Relaxed surfaces of LaRuIrSi2 (I-4m2)

Miller indices refer to the conventional cell with roughly a = 4.1 Å, c = 10.0 Å. A slab's termination, or an adsorbate's site, needn't be the most stable one. Unless it was free, the lattice is the bulk crystal's, which may come from another functional.

A (001) slab (6 Ir, 6 La, 6 Ru and 12 Si atoms), relaxed in PBEsol:
30
Lattice="5.8703 0 0 0 5.8703 0 0 0 30.6981" pbc="T T F"
La 0 0 8.15
Si 2.935 0 9.158
Si 0 2.935 9.163
Ru 1.491 1.492 10.326
Ru 4.379 4.378 10.326
Ir 4.384 1.488 10.351
Ir 1.487 4.383 10.351
Si 0 0 11.48
Si 2.935 2.935 11.572
La 2.935 0 12.834
La 0 2.935 12.856
Si 0 0 14.171
Si 2.935 2.935 14.158
Ir 1.471 1.468 15.349
Ru 4.399 1.468 15.349
Ru 1.472 4.403 15.349
Ir 4.399 4.403 15.349
Si 2.935 0 16.541
Si 0 2.935 16.527
La 0 0 17.842
La 2.935 2.935 17.864
Si 2.935 0 19.126
Si 0 2.935 19.218
Ir 4.384 1.447 20.347
Ir 1.487 4.423 20.347
Ru 1.491 1.443 20.373
Ru 4.379 4.427 20.373
Si 0 0 21.536
Si 2.935 2.935 21.54
La 0 2.935 22.549

A (001) slab (3 Ir, 3 La, 3 Ru and 6 Si atoms), relaxed in PBEsol with the first 5 atoms held:
15
Lattice="4.1509 0 0 0 4.1509 0 0 0 29.3714" pbc="T T F"
Si 2.075 2.075 12.839
Ir 2.075 0 14.022
Ru 0 2.075 14.022
Si 0 0 15.205
La 2.075 2.075 16.532
Si 0 0 7.973
Ru 2.075 0 9.051
Ir 0 2.075 9.07
Si 2.075 2.075 10.189
La 0 0 11.492
Si 0 0 17.821
Ru 2.075 0 19.039
Ir 0 2.075 19.036
Si 2.075 2.075 20.274
La 0 0 21.318

A (105) slab (12 Ir, 12 La, 12 Ru and 24 Si atoms), relaxed in PBEsol with the first 22 atoms held:
60
Lattice="8.3018 0 0 -2.0755 11.5274 0 0 0 26.4845" pbc="T T F"
La 2.075 4.054 11.435
La 6.226 4.054 11.435
Si 0 6.5 11.725
Si 4.151 6.5 11.725
Ru 0 8.883 11.887
Ru 4.151 8.883 11.887
Ir 2.075 7.015 12.79
Ir 6.226 7.015 12.79
Si 2.075 9.399 12.952
Si 6.226 9.399 12.952
La 2.075 0.317 13.242
La 6.226 0.317 13.242
Si 0 2.763 13.533
Si 4.151 2.763 13.533
Ru 0 5.147 13.694
Ru 4.151 5.147 13.694
Ir 2.075 3.278 14.598
Ir 6.226 3.278 14.598
Si 2.075 5.662 14.759
Si 6.226 5.662 14.759
La 0 8.108 15.05
La 4.151 8.108 15.05
La -0.001 0.138 8.107
Si 2.101 2.509 8.245
Si 6.203 2.504 8.244
Ru 2.073 4.823 8.491
Ru 6.232 4.815 8.478
Ir 0.001 3.005 9.256
Ir 4.152 2.978 9.289
Si -0.002 5.428 9.375
Si 4.156 5.378 9.396
La 2.083 7.819 9.632
La 6.22 7.81 9.686
Si 0.01 10.193 9.887
Si 4.142 10.195 9.885
Ru 2.085 1.068 10.094
Ru 6.218 1.069 10.096
Ir 2.076 10.739 10.969
Ir 6.227 10.732 10.983
Si 0.001 1.575 11.169
Si 4.152 1.572 11.186
Si 2.074 10.583 15.293
Si 6.225 10.584 15.336
Ru -0.001 1.43 15.51
Ru 4.15 1.42 15.523
Ir 0.012 11.087 16.378
Ir 4.137 11.088 16.379
Si 2.085 1.955 16.591
Si 6.215 1.958 16.59
La 0.01 4.345 16.791
La 4.14 4.326 16.846
Si 6.229 6.726 17.122
Si 2.069 6.798 17.086
Ru 2.074 9.212 17.214
Ru 6.225 9.188 17.276
Ir -0.009 7.343 17.933
Ir 4.156 7.335 17.916
Si 0.029 9.66 18.259
Si 4.12 9.654 18.256
La 0.002 0.481 18.385

A (103) slab (6 Ir, 6 La, 6 Ru and 12 Si atoms), relaxed in PBEsol with the first 10 atoms held:
30
Lattice="4.1509 0 0 -2.0755 7.9976 0 0 0 29.9683" pbc="T T F"
Ru 0 3.109 13.03
Si 0 0.751 13.412
La 0 6.3 13.682
Si 2.075 3.852 13.951
Ir 2.075 1.494 14.333
Ru 2.075 7.875 15.635
Si 2.075 5.517 16.017
La 0 3.069 16.287
Si 2.075 0.62 16.556
Ir 0 6.26 16.938
Ru 2.075 1.596 8.006
Si 0 7.264 8.281
La 2.075 4.789 8.532
Si 0 2.377 8.731
Ir 2.075 7.989 9.177
Ru 0 6.335 10.446
Si 0 3.968 10.798
La 2.075 1.543 11.04
Si 2.075 7.074 11.378
Ir 2.075 4.707 11.707
Ru 2.075 4.666 18.259
Si 2.075 2.3 18.596
La 2.075 7.828 18.928
Si 0 5.399 19.177
Ir 0 3.034 19.51
Ru 2.075 1.408 20.807
Si 0 6.987 21.235
La 2.075 4.544 21.476
Si 0 2.117 21.713
Ir 2.075 7.753 21.871

A (116) slab (8 Ir, 8 La, 8 Ru and 16 Si atoms), relaxed in PBEsol:
40
Lattice="5.8703 0 0 0 10.1355 0 0 0 26.4168" pbc="T T F"
Si 5.869 3.295 7.92
La 5.864 0.043 8.283
Ru 1.544 5.034 8.28
Ir 4.389 5.073 8.343
Si 0.043 6.863 8.44
Si 2.923 0.579 9.259
La 2.923 7.549 9.517
Ru 4.387 2.45 9.559
Ir 1.462 2.46 9.584
Si 2.93 4.307 9.987
Si 5.864 8.171 10.728
La 0 4.986 10.971
Ru 1.464 10.031 11.032
Ir 4.392 10.025 11.031
Si 5.856 1.751 11.318
Si 2.931 5.628 12.21
La 2.935 2.418 12.48
Ir 1.476 7.494 12.475
Ru 4.387 7.49 12.474
Si 2.933 9.355 12.802
Si 5.868 3.073 13.614
Ru 1.451 4.939 13.943
Ir 4.411 4.935 13.942
La 0 10.011 13.937
Si 5.866 6.8 14.207
Si 2.921 0.542 15.099
Ir 1.457 2.403 15.386
Ru 4.399 2.397 15.385
La 2.935 7.442 15.446
Si 2.929 4.258 15.689
Si 5.865 8.122 16.43
Ir 4.397 9.968 16.833
La 5.858 4.88 16.9
Ru 1.452 9.979 16.857
Si 5.859 1.714 17.157
Si 2.978 5.566 17.976
La 2.929 2.25 18.133
Ir 1.453 7.355 18.074
Ru 4.479 7.394 18.136
Si 2.934 9.134 18.497
